Relaxed surfaces of MnAlSi62 (R3m)

Miller indices refer to the conventional cell with roughly a = 15.4 Å, c = 18.9 Å. A slab's termination, or an adsorbate's site, needn't be the most stable one. Unless it was free, the lattice is the bulk crystal's, which may come from another functional.

A (10-11) slab (2 Al, 2 Mn and 124 Si atoms, net moment 1.9 μB), relaxed in r2SCAN with the first 72 atoms held:
128
Lattice="10.9117 0 0 0.034 10.9116 0 0 0 34.7854" pbc="T T F"
Si 5.438 0.026 12.612
Si 10.891 0.02 12.615
Si 8.178 2.742 12.629
Si 2.73 2.75 12.6
Si 5.455 5.474 12.612
Si 10.903 5.473 12.612
Si 2.728 8.21 12.601
Si 8.187 8.19 12.6
Si 1.359 1.403 13.95
Si 9.538 9.557 13.95
Si 6.811 1.369 13.985
Si 4.09 4.112 13.977
Si 9.555 4.105 13.985
Si 1.367 6.836 13.959
Si 6.821 6.834 13.977
Si 4.106 9.566 13.959
Si 2.72 0.048 15.308
Si 0.044 2.766 15.326
Si 5.455 2.75 15.343
Si 2.731 5.493 15.335
Si 8.178 5.465 15.343
Si 5.444 8.198 15.335
Si 10.889 8.191 15.308
Si 8.179 10.876 15.326
Si 1.407 9.535 16.602
Si 4.071 1.398 16.698
Al 9.561 1.355 16.74
Si 1.36 4.147 16.685
Si 6.81 4.114 16.719
Si 4.083 6.85 16.696
Si 9.535 6.845 16.698
Si 6.795 9.565 16.685
Si 2.72 2.792 18.046
Si 8.146 8.201 18.046
Si 5.425 0.037 18.063
Si 8.146 2.775 18.124
Si 5.438 5.491 18.057
Si 10.892 5.487 18.063
Si 2.715 8.222 18.055
Mn 0.145 10.8 18.207
Si 6.761 1.42 19.441
Si 4.072 4.147 19.431
Si 9.505 4.155 19.441
Si 1.334 6.869 19.415
Si 6.786 6.853 19.431
Si 4.073 9.599 19.415
Si 1.373 1.498 19.473
Si 9.444 9.543 19.473
Si 2.683 0.051 20.789
Si 8.112 0.065 20.809
Si 5.41 2.775 20.803
Si 10.856 2.8 20.809
Si 2.694 5.51 20.783
Si 8.154 5.51 20.803
Si 5.427 8.234 20.783
Si 10.886 8.229 20.789
Si 1.334 9.607 22.145
Si 4.05 1.417 22.155
Si 9.501 1.415 22.16
Si 6.788 4.137 22.162
Si 1.334 4.155 22.159
Si 4.062 6.871 22.15
Si 9.516 6.866 22.155
Si 6.787 9.591 22.159
Si 5.405 0.059 23.518
Si 10.858 0.054 23.521
Si 2.697 2.783 23.506
Si 8.145 2.775 23.535
Si 5.422 5.507 23.518
Si 10.87 5.507 23.518
Si 2.695 8.243 23.507
Si 8.154 8.223 23.506
Si 7.732 3.189 7.117
Si 2.495 8.443 7.062
Si 2.206 3.219 7.296
Si 7.72 8.716 7.296
Mn 0.697 10.247 7.316
Si 0.636 4.833 7.721
Si 6.156 4.771 7.721
Si 6.111 10.29 7.721
Si 1.283 1.428 8.505
Si 6.854 1.452 8.486
Si 4.055 4.062 8.502
Si 9.472 4.062 8.486
Si 1.483 6.873 8.489
Si 6.871 6.87 8.502
Si 4.068 9.45 8.489
Si 9.514 9.633 8.505
Si 2.732 0.05 9.821
Si 10.888 8.179 9.821
Si 8.207 0.091 9.913
Si 5.394 2.667 9.884
Si 10.829 2.705 9.913
Si 2.791 5.496 9.908
Si 8.262 5.526 9.884
Si 5.441 8.138 9.908
Si 1.354 4.109 11.213
Si 6.822 4.103 11.2
Si 1.367 9.575 11.179
Si 6.833 9.57 11.213
Si 4.058 1.357 11.273
Si 9.527 1.389 11.325
Si 4.099 6.834 11.312
Si 9.576 6.858 11.273
Si 1.328 1.436 24.837
Si 4.065 4.132 24.813
Si 6.801 6.859 24.813
Si 9.506 9.588 24.837
Si 6.775 1.415 24.95
Si 9.51 4.141 24.95
Si 1.317 6.896 24.928
Si 4.045 9.617 24.928
Si 2.71 5.467 26.238
Si 5.47 8.219 26.238
Si 8.137 0 26.286
Si 0.009 2.774 26.286
Si 5.457 2.905 26.272
Si 8.023 5.463 26.272
Si 0.063 8.395 26.302
Si 2.55 10.875 26.302
Si 3.435 1.989 26.977
Si 4.777 6.154 27.021
Si 8.946 7.483 26.977
Al 10.306 0.608 27.218
Si 1.864 3.631 27.394
Si 7.309 9.059 27.394
Si 6.36 4.566 27.744
Si 1.112 9.831 27.881

A (10-11) slab (2 Al, 2 Mn and 124 Si atoms, net moment 0.3 μB), relaxed in r2SCAN with the first 72 atoms held:
128
Lattice="10.9117 0 0 0.034 10.9116 0 0 0 34.7854" pbc="T T F"
Si 5.438 0.026 12.612
Si 10.891 0.02 12.615
Si 8.178 2.742 12.629
Si 2.73 2.75 12.6
Si 5.455 5.474 12.612
Si 10.903 5.473 12.612
Si 2.728 8.21 12.601
Si 8.187 8.19 12.6
Si 1.359 1.403 13.95
Si 9.538 9.557 13.95
Si 6.811 1.369 13.985
Si 4.09 4.112 13.977
Si 9.555 4.105 13.985
Si 1.367 6.836 13.959
Si 6.821 6.834 13.977
Si 4.106 9.566 13.959
Si 2.72 0.048 15.308
Si 0.044 2.766 15.326
Si 5.455 2.75 15.343
Si 2.731 5.493 15.335
Si 8.178 5.465 15.343
Si 5.444 8.198 15.335
Si 10.889 8.191 15.308
Si 8.179 10.876 15.326
Si 1.407 9.535 16.602
Si 4.071 1.398 16.698
Al 9.561 1.355 16.74
Si 1.36 4.147 16.685
Si 6.81 4.114 16.719
Si 4.083 6.85 16.696
Si 9.535 6.845 16.698
Si 6.795 9.565 16.685
Si 2.72 2.792 18.046
Si 8.146 8.201 18.046
Si 5.425 0.037 18.063
Si 8.146 2.775 18.124
Si 5.438 5.491 18.057
Si 10.892 5.487 18.063
Si 2.715 8.222 18.055
Mn 0.145 10.8 18.207
Si 6.761 1.42 19.441
Si 4.072 4.147 19.431
Si 9.505 4.155 19.441
Si 1.334 6.869 19.415
Si 6.786 6.853 19.431
Si 4.073 9.599 19.415
Si 1.373 1.498 19.473
Si 9.444 9.543 19.473
Si 2.683 0.051 20.789
Si 8.112 0.065 20.809
Si 5.41 2.775 20.803
Si 10.856 2.8 20.809
Si 2.694 5.51 20.783
Si 8.154 5.51 20.803
Si 5.427 8.234 20.783
Si 10.886 8.229 20.789
Si 1.334 9.607 22.145
Si 4.05 1.417 22.155
Si 9.501 1.415 22.16
Si 6.788 4.137 22.162
Si 1.334 4.155 22.159
Si 4.062 6.871 22.15
Si 9.516 6.866 22.155
Si 6.787 9.591 22.159
Si 5.405 0.059 23.518
Si 10.858 0.054 23.521
Si 2.697 2.783 23.506
Si 8.145 2.775 23.535
Si 5.422 5.507 23.518
Si 10.87 5.507 23.518
Si 2.695 8.243 23.507
Si 8.154 8.223 23.506
Si 7.735 3.186 7.118
Si 2.39 8.548 7.116
Mn 0.64 10.304 7.239
Si 2.217 3.201 7.274
Si 7.738 8.705 7.274
Si 0.654 4.813 7.73
Si 6.16 4.767 7.73
Si 6.131 10.273 7.73
Si 1.295 1.419 8.508
Si 6.858 1.448 8.483
Si 4.052 4.056 8.499
Si 9.477 4.058 8.483
Si 1.468 6.871 8.494
Si 6.877 6.872 8.499
Si 4.07 9.465 8.494
Si 9.523 9.621 8.508
Si 2.741 0.047 9.828
Si 10.89 8.171 9.828
Si 8.214 0.089 9.91
Si 5.397 2.664 9.883
Si 10.831 2.698 9.91
Si 2.794 5.499 9.902
Si 8.265 5.523 9.883
Si 5.438 8.134 9.902
Si 1.355 4.109 11.21
Si 6.822 4.103 11.199
Si 1.369 9.573 11.18
Si 6.833 9.57 11.21
Si 4.058 1.36 11.277
Si 9.526 1.39 11.327
Si 4.098 6.834 11.312
Si 9.573 6.858 11.277
Si 1.328 1.436 24.836
Si 4.064 4.132 24.812
Si 6.801 6.861 24.812
Si 9.505 9.588 24.836
Si 6.774 1.414 24.949
Si 9.51 4.142 24.949
Si 1.316 6.896 24.928
Si 4.045 9.617 24.928
Si 2.71 5.469 26.239
Si 5.468 8.218 26.239
Si 8.138 0.003 26.286
Si 10.917 2.774 26.286
Si 5.454 2.902 26.272
Si 8.027 5.466 26.272
Si 0.063 8.395 26.302
Si 2.551 10.874 26.302
Si 3.437 1.985 26.984
Si 4.776 6.155 27.023
Si 8.95 7.48 26.984
Al 10.306 0.608 27.218
Si 1.864 3.629 27.388
Si 7.311 9.059 27.388
Si 6.359 4.567 27.736
Si 1.11 9.832 27.879
